Relaxed crystal structures

Ba2GaO3 (P-31m), relaxed in r2SCAN:
{"group": "P-31m", "cell": {"a": 5.974, "c": 7.188}, "sites": [["Ba", "2c", "1/3", "2/3", 0], ["Ba", "2d", "1/3", "2/3", 0.5], ["Ga", "2e", 0, 0, 0.1768], ["O", "6k", 0.3064, 0, 0.2557]]}

Ba2GaO3 (C2/m), relaxed in r2SCAN:
{"group": "C2/m", "cell": {"a": 6.522, "b": 10.238, "c": 7.677, "beta": 110.37}, "sites": [["Ba", "4g", 0, 0.3331, 0], ["Ba", "4h", 0, 0.1872, 0.5], ["Ga", "4i", 0.0666, 0, 0.1649], ["O", "4i", 0.8192, 0, 0.246], ["O", "8j", 0.2186, 0.1601, 0.2514]]}

Ba2GaO3 (P1), relaxed in r2SCAN:
{"group": "P1", "cell": {"a": 7.531, "b": 6.006, "c": 10.682, "alpha": 91.21, "beta": 85.08, "gamma": 87.57}, "sites": [["Ba", "1a", 0.674, 0.25, 0.415], ["Ba", "1a", 0.331, 0.7153, 0.6181], ["Ba", "1a", 0.8654, 0.7642, 0.9332], ["Ba", "1a", 0.1382, 0.2639, 0.0658], ["Ba", "1a", 1.0049, 0.2486, 0.7219], ["Ba", "1a", -0.0323, 0.7662, 0.2912], ["Ba", "1a", 0.4893, 0.7455, 0.1883], ["Ba", "1a", 0.5265, 0.2249, 0.8291], ["Ga", "1a", 0.1742, 0.3184, 0.4192], ["Ga", "1a", 0.786, 0.6952, 0.5856], ["Ga", "1a", 0.3009, 0.7553, 0.9231], ["Ga", "1a", 0.7012, 0.2621, 0.0972], ["O", "1a", 0.0135, 0.5457, 0.5175], ["O", "1a", 0.664, 0.8217, 0.458], ["O", "1a", 0.835, -0.1045, 0.7049], ["O", "1a", 0.6479, 0.4576, 0.6354], ["O", "1a", 0.5354, 0.7831, 0.947], ["O", "1a", 0.1672, 0.7855, 0.0787], ["O", "1a", 0.2314, 0.5048, 0.8375], ["O", "1a", 0.2365, 0.9844, 0.8177], ["O", "1a", 0.462, 0.3089, 0.0863], ["O", "1a", 0.8345, 0.2705, 0.9417], ["O", "1a", 0.7837, 0.4803, 0.2003], ["O", "1a", 0.7609, 0.002, 0.1735]]}

Ba2GaO3 (P-1), relaxed in r2SCAN:
{"group": "P-1", "cell": {"a": 9.645, "b": 9.886, "c": 10.587, "alpha": 92.83, "beta": 87.71, "gamma": 77.64}, "sites": [["Ba", "2i", 0.0153, 0.3441, 0.0935], ["Ba", "2i", 0.5719, 0.753, 0.1214], ["Ba", "2i", 0.1999, 0.9534, 0.5649], ["Ba", "2i", 0.6909, 0.4549, 0.5495], ["Ba", "2i", 0.1672, 0.8279, 0.2245], ["Ba", "2i", 0.6138, 0.374, 0.196], ["Ba", "2i", 0.3346, 0.1587, 0.3167], ["Ba", "2i", 0.8893, 0.6114, 0.3291], ["Ga", "2i", 0.1114, 0.9885, 0.943], ["Ga", "2i", 0.7318, 0.4944, 0.9248], ["Ga", "2i", 0.0022, 0.2629, 0.4089], ["Ga", "2i", 0.5216, 0.7729, 0.4215], ["O", "2i", 0.6244, 0.3616, 0.9206], ["O", "2i", 0.7739, 0.5392, 0.0927], ["O", "2i", 0.9135, 0.4095, 0.8598], ["O", "2i", 0.6532, 0.6675, 0.8673], ["O", "2i", 0.1311, 0.3775, 0.4087], ["O", "2i", 0.9204, 0.2504, 0.5702], ["O", "2i", 0.0831, 0.0815, 0.3531], ["O", "2i", 0.8531, 0.343, 0.3143], ["O", "2i", 0.6863, 0.8383, 0.411], ["O", "2i", 0.449, 0.7543, 0.5843], ["O", "2i", 0.5659, 0.5902, 0.3507], ["O", "2i", 0.386, 0.8784, 0.327]]}

Ba2GaO3 (P63mc), relaxed in r2SCAN:
{"group": "P6_3mc", "cell": {"a": 12.115, "c": 7.105}, "sites": [["Ba", "2a", 0, 0, 0], ["Ba", "2b", "1/3", "2/3", 0.075], ["Ba", "6c", 0.1624, 0.8376, 0.6758], ["Ba", "6c", 0.4792, 0.5208, 0.3413], ["Ga", "2b", "1/3", "2/3", 0.6121], ["Ga", "6c", 0.176, 0.824, 0.1779], ["O", "6c", 0.0944, 0.9056, 0.2733], ["O", "6c", 0.2425, 0.7575, 0.3589], ["O", "12d", 0.0666, 0.3834, 0.0366]]}

Ba2GaO3 (Cmc21), relaxed in r2SCAN:
{"group": "Cmc2_1", "cell": {"a": 12.199, "b": 20.66, "c": 7.404}, "sites": [["Ba", "4a", 0, 0.0184, 0], ["Ba", "4a", 0, 0.1488, 0.3317], ["Ba", "4a", 0, 0.3414, 0.9155], ["Ba", "4a", 0, 0.4679, 0.5883], ["Ba", "8b", 0.2266, 0.2692, 0.6022], ["Ba", "8b", 0.2395, 0.0871, 0.7441], ["Ga", "4a", 0, 0.1826, 0.7558], ["Ga", "4a", 0, 0.3074, 0.3433], ["Ga", "8b", 0.2396, 0.4149, 0.7901], ["O", "4a", 0, 0.0991, 0.6597], ["O", "4a", 0, 0.2529, 0.5722], ["O", "8b", 0.1258, 0.4479, 0.929], ["O", "8b", 0.1292, 0.1946, 0.8724], ["O", "8b", 0.1377, 0.0329, 0.2744], ["O", "8b", 0.1781, 0.3935, 0.5705], ["O", "8b", 0.2209, 0.161, 0.4112]]}

Ba2GaO3 (P-1), relaxed in r2SCAN:
{"group": "P-1", "cell": {"a": 12.517, "b": 6.009, "c": 13.46, "alpha": 93.35, "beta": 73.88, "gamma": 93.89}, "sites": [["Ba", "2i", 0.2548, 0.2126, 0.8515], ["Ba", "2i", 0.7149, 0.2457, 0.3993], ["Ba", "2i", 0.8637, 0.7822, 0.7008], ["Ba", "2i", 0.3845, 0.7566, 0.2264], ["Ba", "2i", 0.1119, 0.6832, 0.1171], ["Ba", "2i", 0.5866, 0.727, 0.6], ["Ba", "2i", 0.4348, 0.7482, 0.8993], ["Ba", "2i", 0.892, 0.7669, 0.4315], ["Ga", "2i", -0.003, 0.8496, 0.9299], ["Ga", "2i", 0.5745, 0.7588, 0.3531], ["Ga", "2i", 0.3129, 0.261, 0.0705], ["Ga", "2i", 0.8487, 0.2612, 0.5774], ["O", "2i", 0.4589, 0.7318, 0.4682], ["O", "2i", 0.716, 0.7333, 0.3692], ["O", "2i", 0.5577, 0.5403, 0.2536], ["O", "2i", 0.5891, 1.0244, 0.282], ["O", "2i", 0.4091, 0.1723, 0.9475], ["O", "2i", 0.3533, 0.1814, 0.1844], ["O", "2i", 0.1647, 0.1426, 0.0785], ["O", "2i", 0.3089, 0.5705, 0.0718], ["O", "2i", 0.9518, 0.2229, 0.4495], ["O", "2i", 0.9017, 0.2728, 0.695], ["O", "2i", 0.7543, 0.0107, 0.5899], ["O", "2i", 0.7698, 0.5089, 0.582]]}

Ba2GaO3 (P21), relaxed in r2SCAN:
{"group": "P2_1", "cell": {"a": 10.456, "b": 7.673, "c": 6.004, "beta": 86.76}, "sites": [["Ba", "2a", 0.2018, 0.674, -0.0221], ["Ba", "2a", 0.3612, 0.3867, 0.4827], ["Ba", "2a", 0.4486, 0.0481, 0.0293], ["Ba", "2a", 0.055, 0.0645, 0.4652], ["Ga", "2a", 0.1633, 0.2377, -0.0546], ["Ga", "2a", 0.3194, 0.8313, 0.4955], ["O", "2a", 0.3078, 0.3657, 0.022], ["O", "2a", 0.1197, 0.363, 0.6999], ["O", "2a", 0.3197, 0.0676, 0.4429], ["O", "2a", 0.1519, 0.7543, 0.5439], ["O", "2a", 0.4051, 0.7668, 0.7454], ["O", "2a", 0.3994, 0.7234, 0.2507]]}

Ba2GaO3 (P21), relaxed in r2SCAN:
{"group": "P2_1", "cell": {"a": 10.361, "b": 7.537, "c": 6.163, "beta": 87.29}, "sites": [["Ba", "2a", 0.1763, 0.674, 0.0207], ["Ba", "2a", 0.3303, 0.3273, 0.4613], ["Ba", "2a", 0.459, 0.9801, 0.0438], ["Ba", "2a", 0.0393, -0.008, 0.4952], ["Ga", "2a", 0.1807, 0.2283, -0.0326], ["Ga", "2a", 0.3288, 0.7695, 0.5017], ["O", "2a", 0.1305, 0.3521, 0.2161], ["O", "2a", 0.044, 0.2611, 0.7909], ["O", "2a", 0.2949, -0.0078, 0.3892], ["O", "2a", 0.1734, 0.6674, 0.5994], ["O", "2a", 0.4371, 0.7431, 0.7319], ["O", "2a", 0.395, 0.6482, 0.2525]]}

Ba2GaO3 (Pc), relaxed in r2SCAN:
{"group": "Pn", "cell": {"a": 10.392, "b": 7.571, "c": 6.173, "beta": 84.87}, "sites": [["Ba", "2a", 0.43, 0.3988, 0.25], ["Ba", "2a", 0.5755, 0.0998, 0.742], ["Ba", "2a", 0.6974, 0.7466, 0.3005], ["Ba", "2a", 0.2953, 0.7319, 0.7236], ["Ga", "2a", 0.4127, 0.9445, 0.2053], ["Ga", "2a", 0.582, 0.537, 0.7522], ["O", "2a", 0.5667, 0.0739, 0.1853], ["O", "2a", 0.3382, 0.0205, 0.9606], ["O", "2a", 0.558, 0.7698, 0.6775], ["O", "2a", 0.4252, 0.4251, 0.8403], ["O", "2a", 0.6971, 0.5115, -0.0386], ["O", "2a", 0.6291, 0.4216, 0.4908]]}

Ba2GaO3 (Pc), relaxed in r2SCAN:
{"group": "Pc", "cell": {"a": 5.998, "b": 10.731, "c": 7.363, "beta": 96.98}, "sites": [["Ba", "2a", 0.978, 0.1915, 0.674], ["Ba", "2a", 0.4808, 0.3401, 0.3724], ["Ba", "2a", -0.0108, 0.4623, 0.0528], ["Ba", "2a", 0.4911, 0.0383, 0.0353], ["Ga", "2a", 0.9359, 0.179, 0.2148], ["Ga", "2a", 0.5112, 0.3182, 0.8317], ["O", "2a", 0.0314, 0.3152, 0.3727], ["O", "2a", 0.7252, 0.1045, 0.3601], ["O", "2a", 0.6549, 0.2789, 0.0649], ["O", "2a", 0.4213, 0.1677, 0.7161], ["O", "2a", 0.7264, 0.3896, 0.7033], ["O", "2a", 0.2744, 0.4258, 0.8188]]}

Ba2GaO3 (P21), relaxed in r2SCAN:
{"group": "P2_1", "cell": {"a": 5.987, "b": 10.678, "c": 7.332, "beta": 97.35}, "sites": [["Ba", "2a", 0.7657, 0.1915, 0.3858], ["Ba", "2a", 0.2773, 0.3391, 0.0866], ["Ba", "2a", 0.7439, 0.4755, 0.7577], ["Ba", "2a", 0.2288, 0.0501, 0.7292], ["Ga", "2a", 0.7174, 0.1926, 0.9205], ["Ga", "2a", 0.294, 0.338, 0.5419], ["O", "2a", 0.8129, 0.3373, 0.0759], ["O", "2a", 0.5168, 0.1152, 0.0707], ["O", "2a", 0.4359, 0.2847, 0.7725], ["O", "2a", 0.2087, 0.1959, 0.4041], ["O", "2a", 0.5207, 0.4074, 0.4236], ["O", "2a", 0.066, 0.4496, 0.5534]]}

Ba2GaO3 (P21/c), relaxed in r2SCAN:
{"group": "P2_1/c", "cell": {"a": 11.789, "b": 10.708, "c": 7.397, "beta": 96.45}, "sites": [["Ba", "4e", 0.3681, 0.9245, 0.6383], ["Ba", "4e", 0.123, 0.0741, 0.347], ["Ba", "4e", 0.3788, 0.208, 0.0154], ["Ba", "4e", 0.1202, 0.7872, -0.0159], ["Ga", "4e", 0.3597, 0.9322, 0.179], ["Ga", "4e", 0.1479, 0.0768, 0.8015], ["O", "4e", 0.4029, 0.0753, 0.3394], ["O", "4e", 0.2656, 0.8456, 0.3268], ["O", "4e", 0.2093, 0.0312, 0.0371], ["O", "4e", 0.1084, 0.9341, 0.6663], ["O", "4e", 0.2721, 0.1417, 0.6953], ["O", "4e", 0.0316, 0.1895, 0.7828]]}

Ba2GaO3 (P21), relaxed in r2SCAN:
{"group": "P2_1", "cell": {"a": 7.684, "b": 6.113, "c": 9.942, "beta": 100.47}, "sites": [["Ba", "2a", 0.788, 0.2452, 0.4031], ["Ba", "2a", 0.377, 0.2596, 0.0822], ["Ba", "2a", 0.9706, 0.75, 0.2179], ["Ba", "2a", 0.5228, 0.7465, 0.3181], ["Ga", "2a", 0.2113, 0.2191, 0.3743], ["Ga", "2a", 0.8092, 0.2562, 0.0754], ["O", "2a", 0.0237, 0.2997, 0.2334], ["O", "2a", 0.1464, 0.2876, 0.5415], ["O", "2a", 0.24, 0.92, 0.3627], ["O", "2a", 0.4248, 0.347, 0.3611], ["O", "2a", 0.6819, 0.0177, 0.1514], ["O", "2a", 0.6728, 0.489, 0.1427]]}

Ba2GaO3 (P-1), relaxed in r2SCAN:
{"group": "P-1", "cell": {"a": 5.992, "b": 10.525, "c": 7.61, "alpha": 82.63, "beta": 90.35, "gamma": 88.6}, "sites": [["Ba", "2i", 0.2552, 0.913, 0.652], ["Ba", "2i", 0.7465, 0.7922, -0.034], ["Ba", "2i", 0.7498, 0.4424, 0.8691], ["Ba", "2i", 0.2281, 0.3195, 0.5225], ["Ga", "2i", 0.2206, 0.8901, 0.192], ["Ga", "2i", 0.7429, 0.4118, 0.3018], ["O", "2i", 0.3248, 0.0159, 0.3238], ["O", "2i", -0.0746, 0.8773, 0.2683], ["O", "2i", 0.7718, 0.4124, 0.5419], ["O", "2i", 0.7277, 0.5757, 0.1725], ["O", "2i", 0.9865, 0.3282, 0.2143], ["O", "2i", 0.4975, 0.327, 0.2347]]}

Ba2GaO3 (P-1), relaxed in r2SCAN:
{"group": "P-1", "cell": {"a": 7.775, "b": 10.09, "c": 11.924, "alpha": 90.04, "beta": 92.68, "gamma": 103.64}, "sites": [["Ba", "2i", -0.0015, 0.4158, 0.1518], ["Ba", "2i", 0.0945, 0.8199, 0.3499], ["Ba", "2i", 0.2129, 0.9476, 0.0291], ["Ba", "2i", 0.2198, 0.2956, 0.8931], ["Ba", "2i", 0.2521, 0.5372, 0.5407], ["Ba", "2i", 0.3213, 0.1996, 0.466], ["Ba", "2i", 0.414, 0.0431, 0.7342], ["Ba", "2i", 0.4798, 0.3123, 0.1629], ["Ga", "2i", 0.0738, 0.1104, 0.223], ["Ga", "2i", 0.0957, 0.8087, 0.6326], ["Ga", "2i", 0.3379, 0.6638, 0.1032], ["Ga", "2i", 0.4694, 0.6138, 0.2963], ["O", "2i", 0.0087, 0.3262, 0.4719], ["O", "2i", 0.0848, 0.0447, 0.8386], ["O", "2i", 0.1188, 0.6999, 0.1389], ["O", "2i", 0.1244, 0.2148, 0.0922], ["O", "2i", 0.217, 0.9611, 0.5536], ["O", "2i", 0.2633, 0.7403, 0.7223], ["O", "2i", 0.2666, 0.5469, 0.9769], ["O", "2i", 0.2805, 0.3198, 0.6777], ["O", "2i", 0.2953, 0.0586, 0.2499], ["O", "2i", 0.3924, 0.7365, 0.39], ["O", "2i", 0.4178, 0.4387, 0.3585], ["O", "2i", 0.4883, 0.826, 0.046]]}
